ZrPd5 (Cmmm)

ZrPd5 was derived from TiPd5 (Cmmm; itself a constructed crystal) by replacing Ti by Zr.

Method
We optimised the atoms and lattice with plane-wave r2SCAN in our DFT code, keeping the symmetry. We then ran PBEsol+SOC (VASP) on the result. For comparison we relaxed it with the hybrid HSE06 (our DFT code) and PBEsol (our DFT code).

Computing times, on virtual CPUs of a shared AMD EPYC server
Method | k-points | One run
r2SCAN (our DFT code) | 10×10×10 | 1.8 min on 1 CPU
r2SCAN (VASP) | 10×10×10 | not given
PBEsol (our DFT code) | 10×10×10 | 55 s on 1 CPU
PBEsol+SOC (VASP) | 10×10×10 | not given
r2SCAN (our DFT code, second run) | 10×10×10 | 65 s on 1 CPU
mBEEF (VASP) | 10×10×10 | not given
HSE06 (our DFT code) | 8×8×8 | 1.7 min on 8 CPUs
One run is the wall time to compute the 6-atom cell from scratch, at fixed geometry with those k-points, plus any analysis of its bands, orbitals and charges, which differs between methods.

HSE06 tends to make a metal's bands too wide and its moments too large, so a GGA is often nearer to measurement. The density of states is a broadened average over interpolated bands, and can be 20% or more from the value at the Fermi level itself.

Structure
data_ZrPd5
_symmetry_space_group_name_H-M 'Cmmm'
_symmetry_Int_Tables_number 65
_cell_length_a 4.002
_cell_length_b 11.756
_cell_length_c 4.003
_cell_angle_alpha 90
_cell_angle_beta 90
_cell_angle_gamma 90
loop_
_atom_site_label
_atom_site_fract_x
_atom_site_fract_y
_atom_site_fract_z
Zr1 0 0 0
Pd1 0 0.5 0.5
Pd2 0 0.336 0
Pd3 0 0.1671 0.5

Properties
Formation energy (eV/atom): r2SCAN gives −0.628, HSE06 gives −0.762, PBEsol gives −0.612
Volume per atom (Å³): r2SCAN gives 15.69, HSE06 gives 15.67, PBEsol gives 15.32
Bulk modulus (GPa): PBEsol gives 194
Density of states at E_F (states/eV per atom): r2SCAN gives 0.34, HSE06 gives 0.22, PBEsol gives 0.43, PBEsol+SOC gives 0.44
Shear modulus (GPa): PBEsol gives 77
Debye temperature from elasticity (K): PBEsol gives 350
Highest phonon at Γ (cm⁻¹): r2SCAN gives 201, HSE06 gives 201, PBEsol gives 205

It has no band gap in r2SCAN, and the states at the Fermi level are mainly Pd d. It has none in HSE06 either. The force field EAM disagrees on the shear modulus, giving 30 GPa.

Stability
At 0 K, r2SCAN finds no imaginary vibration at the zone centre.